Relaxed crystal structures

LiTlF4 (Cmmm), relaxed in r2SCAN:
{"group": "Cmmm", "cell": {"a": 6.603, "b": 6.719, "c": 3.5}, "sites": [["Li", "2a", 0, 0, 0], ["Tl", "2c", 0.5, 0, 0.5], ["F", "4g", 0.2898, 0, 0], ["F", "4j", 0, 0.1903, 0.5]]}

HgZnF4 (Cmmm), relaxed in r2SCAN:
{"group": "Cmmm", "cell": {"a": 7.147, "b": 7.097, "c": 3.317}, "sites": [["Zn", "2a", 0, 0, 0], ["Hg", "2c", 0.5, 0, 0.5], ["F", "4g", 0.2757, 0, 0], ["F", "4j", 0, 0.1792, 0.5]]}

MgHgF4 (Cmmm), relaxed in r2SCAN:
{"group": "Cmmm", "cell": {"a": 7.08, "b": 7.171, "c": 3.244}, "sites": [["Mg", "2a", 0, 0, 0], ["Hg", "2c", 0.5, 0, 0.5], ["F", "4h", 0.1765, 0, 0.5], ["F", "4i", 0, 0.2731, 0]]}

NaTlF4 (P3), relaxed in r2SCAN:
{"group": "P3", "cell": {"a": 5.972, "c": 6.947}, "sites": [["Tl", "1a", 0, 0, 0.248], ["Tl", "1a", 0, 0, 0.7377], ["Tl", "1b", "1/3", "2/3", -0.0117], ["Na", "1b", "1/3", "2/3", 0.4875], ["Na", "1c", "2/3", "1/3", 0.1058], ["Na", "1c", "2/3", "1/3", 0.6086], ["F", "3d", 0.0548, 0.6441, 0.2251], ["F", "3d", 0.0514, 0.6412, 0.7554], ["F", "3d", 0.2725, 0.0295, -0.0089], ["F", "3d", 0.2734, 0.0376, 0.4919]]}

LiTlF4 (P3), relaxed in r2SCAN:
{"group": "P3", "cell": {"a": 5.57, "c": 7.344}, "sites": [["Tl", "1a", 0, 0, 0.248], ["Tl", "1a", 0, 0, 0.7168], ["Tl", "1b", "1/3", "2/3", -0.0335], ["Li", "1b", "1/3", "2/3", 0.4229], ["Li", "1c", "2/3", "1/3", 0.1006], ["Li", "1c", "2/3", "1/3", 0.5838], ["F", "3d", 0.0347, 0.6241, 0.2181], ["F", "3d", 0.0247, 0.6228, 0.7389], ["F", "3d", 0.2893, 0.0368, -0.0152], ["F", "3d", 0.2916, 0.0235, 0.4805]]}

NaLi2Tl3F12 (P3), relaxed in r2SCAN:
{"group": "P3", "cell": {"a": 5.672, "c": 7.232}, "sites": [["Tl", "1a", 0, 0, 0.248], ["Tl", "1a", 0, 0, 0.7264], ["Tl", "1b", "1/3", "2/3", -0.0229], ["Na", "1b", "1/3", "2/3", 0.4776], ["Li", "1c", "2/3", "1/3", 0.104], ["Li", "1c", "2/3", "1/3", 0.5862], ["F", "3d", 0.0346, 0.6274, 0.2165], ["F", "3d", 0.0385, 0.631, 0.7418], ["F", "3d", 0.2876, 0.0366, -0.0146], ["F", "3d", 0.2955, 0.0534, 0.4857]]}

KTlF4 (P-6), relaxed in r2SCAN:
{"group": "P-6", "cell": {"a": 6.386, "c": 6.947}, "sites": [["K", "1a", 0, 0, 0], ["K", "2h", "1/3", "2/3", 0.2478], ["Tl", "1b", 0, 0, 0.5], ["Tl", "2i", "2/3", "1/3", 0.2532], ["F", "3j", 0.4705, 0.0651, 0], ["F", "3k", 0.4478, 0.0582, 0.5], ["F", "6l", 0.2627, 0.2408, 0.2793]]}

HgBF4 (P3m1), relaxed in r2SCAN:
{"group": "P3m1", "cell": {"a": 5.323, "c": 6.646}, "sites": [["Hg", "1a", 0, 0, 0.3], ["Hg", "1a", 0, 0, 0.6916], ["B", "1b", "1/3", "2/3", 0.0639], ["F", "1b", "1/3", "2/3", 0.2705], ["F", "3d", 0.1875, 0.8125, -0.0058], ["B", "1c", "2/3", "1/3", 0.5618], ["F", "1c", "2/3", "1/3", 0.3521], ["F", "3d", 0.5239, 0.4761, 0.6353]]}

HgBF4 (P-6m2), relaxed in r2SCAN:
{"group": "P-6m2", "cell": {"a": 5.827, "c": 6.807}, "sites": [["Hg", "2g", 0, 0, 0.314], ["B", "2h", "1/3", "2/3", 0.2263], ["F", "1a", 0, 0, 0], ["F", "1c", "1/3", "2/3", 0], ["F", "6n", 0.4643, 0.5357, 0.277]]}

HgBF4 (Pmm2), relaxed in r2SCAN:
{"group": "Pmm2", "cell": {"a": 5.515, "b": 6.804, "c": 4.855}, "sites": [["Hg", "2g", 0, 0.3136, 0], ["B", "2h", 0.5, 0.2125, 0.4148], ["F", "1a", 0, 0, 0.0199], ["F", "1c", 0.5, 0, 0.5242], ["F", "2h", 0.5, 0.2049, 0.133], ["F", "4i", 0.291, 0.2906, 0.5192]]}

HgBF4 (C2), relaxed in r2SCAN:
{"group": "C2", "cell": {"a": 7.43, "b": 7.286, "c": 6.728, "beta": 92.49}, "sites": [["Hg", "4c", 0.0045, 0.004, 0.3131], ["F", "2a", 0, -0.0067, 0], ["F", "2a", 0, 0.5644, 0], ["B", "4c", 0.0385, 0.4781, 0.208], ["F", "4c", -0.1231, 0.4151, 0.2688], ["F", "4c", 0.1085, 0.6217, 0.316], ["F", "4c", 0.1607, 0.3394, 0.1819]]}
